Relaxed crystal structures

CrTe2 (Fd-3m), relaxed in r2SCAN:
{"group": "Fd-3m", "origin": 2, "cell": {"a": 10.956}, "sites": [["Cr", "16d", 0.5, 0.5, 0.5], ["Te", "32e", 0.2527, 0.2527, 0.2527]]}

Cr5Te8 (P2/m), relaxed in r2SCAN:
{"group": "P2/m", "cell": {"a": 6.777, "b": 7.821, "c": 6.899, "beta": 109.04}, "sites": [["Cr", "1a", 0, 0, 0], ["Cr", "1g", 0.5, 0, 0.5], ["Cr", "1h", 0.5, 0.5, 0.5], ["Cr", "2k", 0, 0.2548, 0.5], ["Te", "4o", 0.2504, 0.2454, 0.261], ["Te", "2m", 0.7614, 0, 0.262], ["Te", "2n", 0.7536, 0.5, 0.2625]]}
